Relaxed crystal structures

PtO2 (P63mc), relaxed in r2SCAN+D4:
{"group": "P6_3mc", "cell": {"a": 3.119, "c": 8.407}, "sites": [["Pt", "2b", "1/3", "2/3", 0], ["O", "2a", 0, 0, 0.1111], ["O", "2b", "1/3", "2/3", 0.3891]]}

PtSe2 (P-3m1), relaxed in r2SCAN+D4:
{"group": "P-3m1", "cell": {"a": 3.725, "c": 5.384}, "sites": [["Pt", "1a", 0, 0, 0], ["Se", "2d", "1/3", "2/3", 0.2417]]}

PtTeS (P3m1), relaxed in r2SCAN+D4:
{"group": "P3m1", "cell": {"a": 3.826, "c": 4.99}, "sites": [["Pt", "1a", 0, 0, 0], ["S", "1b", "1/3", "2/3", 0.2348], ["Te", "1c", "2/3", "1/3", 0.7163]]}

PtTeS (P31c), relaxed in r2SCAN+D4:
{"group": "P31c", "cell": {"a": 9.977, "c": 11.856}, "sites": [["S", "2a", 0, 0, 0.3535], ["S", "6c", 0.2846, 0.8573, 0.3523], ["S", "6c", 0.7141, 0.1433, 0.3538], ["Te", "2b", "1/3", "2/3", 0.1299], ["Te", "6c", 0.6174, 0.523, 0.1312], ["Te", "6c", 0.0478, 0.8095, 0.1296], ["Pt", "2b", "2/3", "1/3", 0.2527], ["Pt", "6c", 0.9521, 0.19, 0.2517], ["Pt", "6c", 0.3804, 0.4759, 0.2524]]}

PtS2 (P21/c), relaxed in r2SCAN+D4:
{"group": "P2_1/c", "cell": {"a": 4.049, "b": 5.42, "c": 5.527, "beta": 102.58}, "sites": [["Pt", "2a", 0, 0, 0], ["S", "4e", 0.1615, 0.3936, 0.1388]]}

PtSeS (P63mc), relaxed in r2SCAN+D4:
{"group": "P6_3mc", "cell": {"a": 3.625, "c": 10.905}, "sites": [["Pt", "2b", "1/3", "2/3", 0], ["S", "2a", 0, 0, 0.1113], ["Se", "2b", "1/3", "2/3", 0.3776]]}

Pt2TeSeS2 (Pmc21), relaxed in r2SCAN+D4:
{"group": "Pmc2_1", "cell": {"a": 3.7, "b": 6.408, "c": 10.987}, "sites": [["Pt", "2a", 0, 0.6691, 0.2496], ["Pt", "2b", 0.5, 0.1619, 0.25], ["S", "2a", 0, 0.0015, 0.365], ["S", "2b", 0.5, 0.4971, 0.3543], ["Te", "2a", 0, 0.3316, 0.1143], ["Se", "2b", 0.5, 0.8332, 0.1328]]}
